Relaxed crystal structures

NaSc(CN2)2 (Pbcn), relaxed in r2SCAN:
{"group": "Pbcn", "cell": {"a": 9.664, "b": 7.091, "c": 5.918}, "sites": [["Sc", "4c", 0, 0.1223, 0.25], ["Na", "4c", 0, 0.6202, 0.25], ["N", "8d", 0.1328, 0.3435, 0.386], ["C", "8d", 0.2554, 0.3716, 0.4097], ["N", "8d", 0.3806, 0.4015, 0.4343]]}

NaLi(N3)2 (C2/m), relaxed in r2SCAN:
{"group": "C2/m", "cell": {"a": 5.783, "b": 3.48, "c": 10.074, "beta": 104.86}, "sites": [["Li", "2a", 0, 0, 0], ["Na", "2c", 0, 0, 0.5], ["N", "4i", 0.3767, 0, 0.1227], ["N", "4i", 0.4882, 0, 0.2377], ["N", "4i", 0.6012, 0, 0.3522]]}

Na2Mg(N3)4 (P2/m), relaxed in r2SCAN:
{"group": "P2/m", "cell": {"a": 6.297, "b": 3.478, "c": 10.497, "beta": 110.63}, "sites": [["Mg", "1a", 0, 0, 0], ["Na", "1c", 0, 0, 0.5], ["Na", "1h", 0.5, 0.5, 0.5], ["N", "2m", 0.3271, 0, 0.1453], ["N", "2m", 0.4626, 0, 0.254], ["N", "2m", 0.6012, 0, 0.3644], ["N", "2n", 0.9245, 0.5, 0.115], ["N", "2n", 0.0049, 0.5, 0.2349], ["N", "2n", 0.0852, 0.5, 0.3531]]}

Na2Li3(N3)5 (C2/m), relaxed in r2SCAN:
{"group": "C2/m", "cell": {"a": 5.729, "b": 3.443, "c": 24.189, "beta": 91.63}, "sites": [["Li", "2a", 0, 0, 0], ["Li", "4i", 0.6069, 0, 0.4039], ["Na", "4i", 0.8034, 0, 0.2019], ["N", "4i", 0.3286, 0, 0.0496], ["N", "4i", 0.3952, 0, 0.0959], ["N", "4i", 0.4635, 0, 0.142], ["N", "4i", 0.1434, 0, 0.2619], ["N", "4i", 0.2117, 0, 0.308], ["N", "4i", 0.2784, 0, 0.3542], ["N", "4i", 0.9362, 0, 0.4535], ["N", "2c", 0, 0, 0.5]]}

Na2Li3(N3)5 (C2/m), relaxed in r2SCAN:
{"group": "C2/m", "cell": {"a": 13.04, "b": 3.405, "c": 11.346, "beta": 106.95}, "sites": [["Li", "2a", 0, 0, 0], ["Li", "4i", 0.2022, 0, 0.592], ["Na", "4i", 0.399, 0, 0.2014], ["N", "4i", 0.9626, 0, 0.7899], ["N", "4i", 0.8926, 0, 0.6976], ["N", "4i", 0.8221, 0, 0.6055], ["N", "4i", 0.3795, 0, 0.9853], ["N", "4i", 0.3087, 0, 0.8933], ["N", "4i", 0.2382, 0, 0.8016], ["N", "4i", 0.5796, 0, 0.5815], ["N", "2d", 0, 0.5, 0.5]]}

Na2Li3(N3)5 (P-1), relaxed in r2SCAN:
{"group": "P-1", "cell": {"a": 5.842, "b": 9.015, "c": 5.307, "alpha": 112.69, "beta": 73.34, "gamma": 108.72}, "sites": [["Li", "1a", 0, 0, 0], ["Li", "2i", 0.2019, 0.401, 0.0015], ["Na", "2i", 0.6038, 0.2059, 0.0024], ["N", "2i", 0.2652, 0.0525, 0.2788], ["N", "2i", 0.2776, 0.1019, 0.5145], ["N", "2i", 0.2897, 0.1513, 0.7508], ["N", "2i", 0.9007, 0.247, 0.2685], ["N", "2i", 0.9199, 0.3073, 0.5027], ["N", "2i", 0.9391, 0.3684, 0.7372], ["N", "2i", 0.48, 0.4704, 0.2707], ["N", "1h", 0.5, 0.5, 0.5]]}

Na2Li3(N3)5 (C2/m), relaxed in r2SCAN:
{"group": "C2/m", "cell": {"a": 10.08, "b": 3.414, "c": 14.077, "beta": 93.21}, "sites": [["Li", "2a", 0, 0, 0], ["Li", "4i", 0.6026, 0, 0.1843], ["Na", "4i", 0.2037, 0, 0.3881], ["N", "4i", 0.1855, 0, 0.0936], ["N", "4i", 0.3017, 0, 0.092], ["N", "4i", 0.4179, 0, 0.0904], ["N", "4i", 0.7886, 0, 0.2804], ["N", "4i", 0.9044, 0, 0.2763], ["N", "4i", 0.0203, 0, 0.2723], ["N", "4i", 0.3849, 0, 0.5076], ["N", "2d", 0, 0.5, 0.5]]}
